Relaxed structures: P63/mmc MoS2(0001) on F-43m GaAs(111)A

7 cells of MoS2(0001) on 4 of GaAs(111)A, with [1-540] along [10-1]; the film is strained by −4.9% and −4.9% in the plane and +3.2% along its normal. The learned potential PET-MAD placed the film on the substrate, for up to three pairs of terminations. DFT then relaxed up to 6 Å on each side of the interface, with the rest of the substrate held and the rest of the film rigid, and the same atoms of each slab alone.

The interface (28 As, 28 Ga, 28 Mo and 56 S atoms), relaxed in r2SCAN+rVV10:
140
Lattice="7.9899 0 0 3.9949 6.9194 0 0 0 60.48" pbc="T T F"
Ga 7.988 0.003 7.076
As 3.997 2.302 7.941
As 7.989 2.205 8.366
As 5.909 5.815 8.355
As 10.079 5.814 8.361
Ga 3.997 0.145 9.023
Ga 2.13 3.381 9.018
Ga 5.86 3.387 9.023
Ga 4.004 6.919 9.584
As 9.984 3.462 11.548
As 5.996 3.461 11.551
As 7.991 6.913 11.55
As 3.994 6.918 11.887
Ga 1.998 1.153 12.44
Ga 5.992 1.153 12.44
Ga 3.995 4.613 12.44
Ga 7.99 4.613 12.44
As 1.998 1.153 14.886
As 5.992 1.153 14.886
As 3.995 4.613 14.886
As 7.99 4.613 14.886
Ga 3.995 2.307 15.702
Ga 7.99 2.307 15.702
Ga 5.992 5.766 15.702
Ga 9.987 5.766 15.702
As 3.995 2.307 18.148
As 7.99 2.307 18.148
As 5.992 5.766 18.148
As 9.987 5.766 18.148
Ga 0 0 18.964
Ga 3.995 0 18.964
Ga 1.998 3.46 18.964
Ga 5.992 3.46 18.964
As 0 0 21.41
As 3.995 0 21.41
As 1.998 3.46 21.41
As 5.992 3.46 21.41
Ga 1.998 1.153 22.225
Ga 5.992 1.153 22.225
Ga 3.995 4.613 22.225
Ga 7.99 4.613 22.225
As 1.998 1.151 24.666
As 6.015 1.165 24.663
As 4.004 4.629 24.664
As 8.011 4.628 24.681
Ga 4.003 2.311 25.448
Ga 8.005 2.316 25.526
Ga 5.999 5.768 25.527
Ga 10.012 5.791 25.535
As 3.99 2.309 27.941
As 7.994 2.048 28.005
As 5.758 5.904 28.005
As 10.299 5.957 28.014
Ga 6.144 3.551 28.126
Ga 9.845 3.591 28.11
Ga 8.014 6.738 28.124
S 6.216 0.496 31.347
S 6.776 3.456 31.343
S 9.641 4.432 31.349
S 4.494 5.43 31.347
S 7.365 6.429 31.346
S 1.086 1.471 31.35
S 3.93 2.468 31.372
Mo 7.928 0.16 32.957
Mo 2.793 1.15 32.969
Mo 5.643 2.138 32.966
Mo 8.496 3.122 32.956
Mo 3.362 4.114 32.969
Mo 6.214 5.107 32.953
Mo 9.073 6.091 32.955
S 6.216 0.486 34.569
S 1.075 1.478 34.571
S 3.933 2.466 34.581
S 6.786 3.46 34.566
S 9.634 4.441 34.569
S 4.506 5.435 34.57
S 7.36 6.416 34.567
S 7.931 0.159 37.726
S 2.795 1.147 37.726
S 5.649 2.136 37.726
S 8.502 3.125 37.726
S 3.366 4.113 37.726
S 6.219 5.101 37.726
S 9.073 6.09 37.726
Mo 6.219 0.488 39.329
Mo 1.083 1.476 39.329
Mo 3.936 2.465 39.329
Mo 6.79 3.454 39.329
Mo 9.643 4.442 39.329
Mo 4.507 5.431 39.329
Mo 7.36 6.419 39.329
S 7.932 0.16 40.933
S 2.795 1.148 40.933
S 5.649 2.137 40.933
S 8.502 3.125 40.933
S 3.366 4.114 40.933
S 6.22 5.102 40.933
S 9.073 6.091 40.933
S 6.216 0.487 44.127
S 1.079 1.475 44.127
S 3.933 2.464 44.127
S 6.786 3.452 44.127
S 9.64 4.441 44.127
S 4.504 5.429 44.127
S 7.357 6.418 44.127
Mo 7.929 0.157 45.729
Mo 2.792 1.145 45.729
Mo 5.646 2.134 45.729
Mo 8.499 3.122 45.729
Mo 3.363 4.111 45.729
Mo 6.217 5.099 45.729
Mo 9.07 6.088 45.729
S 6.217 0.487 47.333
S 1.08 1.475 47.333
S 3.934 2.463 47.333
S 6.788 3.452 47.333
S 9.641 4.44 47.333
S 4.505 5.429 47.333
S 7.358 6.417 47.333
S 7.919 0.151 50.376
S 2.782 1.139 50.376
S 5.636 2.127 50.376
S 8.489 3.116 50.376
S 3.353 4.105 50.376
S 6.206 5.093 50.376
S 9.06 6.082 50.376
Mo 6.206 0.478 51.981
Mo 1.07 1.467 51.981
Mo 3.923 2.456 51.981
Mo 6.777 3.444 51.981
Mo 9.63 4.433 51.981
Mo 4.494 5.421 51.981
Mo 7.348 6.41 51.981
S 7.92 0.151 53.588
S 2.783 1.14 53.588
S 5.637 2.128 53.588
S 8.49 3.117 53.588
S 3.354 4.105 53.588
S 6.207 5.094 53.588
S 9.061 6.082 53.588

The strained slab of P63/mmc MoS2(0001) alone (28 Mo and 56 S atoms), relaxed in r2SCAN+rVV10:
84
Lattice="7.9899 0 0 3.9949 6.9194 0 0 0 35.84" pbc="T T F"
S 6.196 0.53 6.822
S 1.059 1.518 6.823
S 3.913 2.506 6.822
S 6.766 3.495 6.823
S 9.62 4.484 6.822
S 4.484 5.472 6.822
S 7.337 6.461 6.822
Mo 7.909 0.202 8.431
Mo 2.772 1.19 8.431
Mo 5.626 2.178 8.431
Mo 8.479 3.167 8.431
Mo 3.343 4.155 8.431
Mo 6.197 5.144 8.431
Mo 9.05 6.132 8.431
S 6.196 0.53 10.04
S 1.06 1.518 10.04
S 3.913 2.507 10.04
S 6.766 3.495 10.04
S 9.62 4.484 10.04
S 4.484 5.472 10.04
S 7.337 6.461 10.04
S 7.903 0.194 13.116
S 2.767 1.183 13.116
S 5.621 2.171 13.116
S 8.474 3.16 13.116
S 3.338 4.148 13.116
S 6.191 5.137 13.116
S 9.045 6.125 13.116
Mo 6.191 0.523 14.719
Mo 1.055 1.512 14.719
Mo 3.908 2.5 14.719
Mo 6.762 3.489 14.719
Mo 9.615 4.477 14.719
Mo 4.479 5.466 14.719
Mo 7.332 6.454 14.719
S 7.904 0.195 16.323
S 2.767 1.184 16.323
S 5.621 2.172 16.323
S 8.474 3.161 16.323
S 3.338 4.149 16.323
S 6.192 5.138 16.323
S 9.045 6.126 16.323
S 6.188 0.522 19.516
S 1.052 1.511 19.516
S 3.905 2.499 19.516
S 6.759 3.488 19.516
S 9.612 4.476 19.516
S 4.476 5.465 19.516
S 7.329 6.453 19.516
Mo 7.901 0.192 21.119
Mo 2.764 1.181 21.119
Mo 5.618 2.169 21.119
Mo 8.472 3.158 21.119
Mo 3.335 4.146 21.119
Mo 6.189 5.135 21.119
Mo 9.042 6.123 21.119
S 6.189 0.522 22.722
S 1.052 1.51 22.722
S 3.906 2.499 22.722
S 6.76 3.487 22.722
S 9.613 4.476 22.722
S 4.477 5.464 22.722
S 7.33 6.453 22.722
S 7.891 0.186 25.765
S 2.754 1.174 25.765
S 5.608 2.163 25.765
S 8.461 3.151 25.765
S 3.325 4.14 25.765
S 6.178 5.128 25.765
S 9.032 6.117 25.765
Mo 6.178 0.514 27.371
Mo 1.042 1.502 27.371
Mo 3.895 2.491 27.371
Mo 6.749 3.479 27.371
Mo 9.602 4.468 27.371
Mo 4.466 5.456 27.371
Mo 7.32 6.445 27.371
S 7.892 0.186 28.978
S 2.755 1.175 28.978
S 5.609 2.163 28.978
S 8.462 3.152 28.978
S 3.326 4.14 28.978
S 6.18 5.129 28.978
S 9.033 6.117 28.978

The interface (28 As, 28 Ga, 28 Mo and 56 S atoms), relaxed in r2SCAN+rVV10:
140
Lattice="7.9899 0 0 3.9949 6.9194 0 0 0 60.48" pbc="T T F"
As 4.051 2.331 6.807
As 7.944 2.33 6.809
As 5.997 5.704 6.804
Ga 0.418 0.232 7.905
Ga 3.59 0.231 7.902
Ga 2.004 2.982 7.902
Ga 5.997 3.459 7.884
As 5.994 3.458 10.337
As 9.989 3.481 10.312
As 8.008 6.909 10.315
As 11.969 6.908 10.315
Ga 1.998 1.155 11.139
Ga 5.993 1.17 11.136
Ga 4.011 4.605 11.136
Ga 7.975 4.605 11.136
As 1.998 1.153 13.593
As 5.992 1.153 13.593
As 3.995 4.613 13.593
As 7.99 4.613 13.593
Ga 3.995 2.307 14.409
Ga 7.99 2.307 14.409
Ga 5.992 5.766 14.409
Ga 9.987 5.766 14.409
As 3.995 2.307 16.855
As 7.99 2.307 16.855
As 5.992 5.766 16.855
As 9.987 5.766 16.855
Ga 0 0 17.671
Ga 3.995 0 17.671
Ga 1.998 3.46 17.671
Ga 5.992 3.46 17.671
As 0 0 20.117
As 3.995 0 20.117
As 1.998 3.46 20.117
As 5.992 3.46 20.117
Ga 1.998 1.153 20.933
Ga 5.992 1.153 20.933
Ga 3.995 4.613 20.933
Ga 7.99 4.613 20.933
As 1.998 1.153 23.379
As 5.992 1.153 23.379
As 3.995 4.613 23.379
As 7.99 4.613 23.379
Ga 7.991 2.307 23.846
Ga 3.995 2.333 24.298
Ga 5.971 5.753 24.297
Ga 10.011 5.754 24.298
As 7.994 2.305 26.137
As 3.999 2.399 26.86
As 5.933 5.719 26.863
As 10.079 5.733 26.861
Ga 4.009 0.006 27.072
Ga 8.023 0.333 27.576
Ga 6.286 3.29 27.577
Ga 9.692 3.302 27.569
As 8 2.307 29.247
S 6.83 0.968 31.603
S 1.722 1.965 31.602
S 4.557 2.953 31.583
S 7.407 3.961 31.601
S 10.264 4.937 31.585
S 5.135 5.922 31.584
S 7.983 6.912 31.597
Mo 0.564 0.652 33.195
Mo 3.428 1.639 33.217
Mo 6.272 2.629 33.195
Mo 9.124 3.615 33.195
Mo 3.989 4.604 33.195
Mo 6.838 5.602 33.216
Mo 9.691 6.575 33.216
S 6.844 0.982 34.81
S 1.703 1.969 34.811
S 4.565 2.964 34.814
S 7.413 3.943 34.811
S 10.269 4.924 34.812
S 5.12 5.924 34.813
S 7.983 6.91 34.828
S 2.262 0.323 38.051
S 5.116 1.311 38.051
S 7.969 2.3 38.051
S 2.833 3.288 38.051
S 5.687 4.277 38.051
S 8.54 5.265 38.051
S 11.394 6.254 38.051
Mo 0.55 0.652 39.655
Mo 3.404 1.64 39.655
Mo 6.257 2.629 39.655
Mo 9.111 3.617 39.655
Mo 3.974 4.606 39.655
Mo 6.828 5.594 39.655
Mo 9.681 6.583 39.655
S 2.263 0.324 41.258
S 5.116 1.312 41.258
S 7.97 2.301 41.258
S 2.833 3.289 41.258
S 5.687 4.278 41.258
S 8.54 5.266 41.258
S 11.394 6.255 41.258
S 0.547 0.651 44.452
S 3.4 1.639 44.452
S 6.254 2.627 44.452
S 9.107 3.616 44.452
S 3.971 4.604 44.452
S 6.825 5.593 44.452
S 9.678 6.582 44.452
Mo 2.26 0.321 46.054
Mo 5.113 1.309 46.054
Mo 7.967 2.298 46.054
Mo 2.831 3.286 46.054
Mo 5.684 4.275 46.054
Mo 8.538 5.263 46.054
Mo 11.391 6.252 46.054
S 0.548 0.65 47.658
S 3.401 1.639 47.658
S 6.255 2.627 47.658
S 9.109 3.616 47.658
S 3.972 4.604 47.658
S 6.826 5.593 47.658
S 9.679 6.581 47.658
S 2.25 0.314 50.701
S 5.103 1.303 50.701
S 7.957 2.291 50.701
S 2.82 3.28 50.701
S 5.674 4.268 50.701
S 8.527 5.257 50.701
S 11.381 6.245 50.701
Mo 0.537 0.642 52.307
Mo 3.391 1.631 52.307
Mo 6.244 2.619 52.307
Mo 9.098 3.608 52.307
Mo 3.961 4.596 52.307
Mo 6.815 5.585 52.307
Mo 9.668 6.573 52.307
S 2.251 0.315 53.913
S 5.104 1.303 53.913
S 7.958 2.292 53.913
S 2.821 3.28 53.913
S 5.675 4.269 53.913
S 8.528 5.257 53.913
S 11.382 6.246 53.913
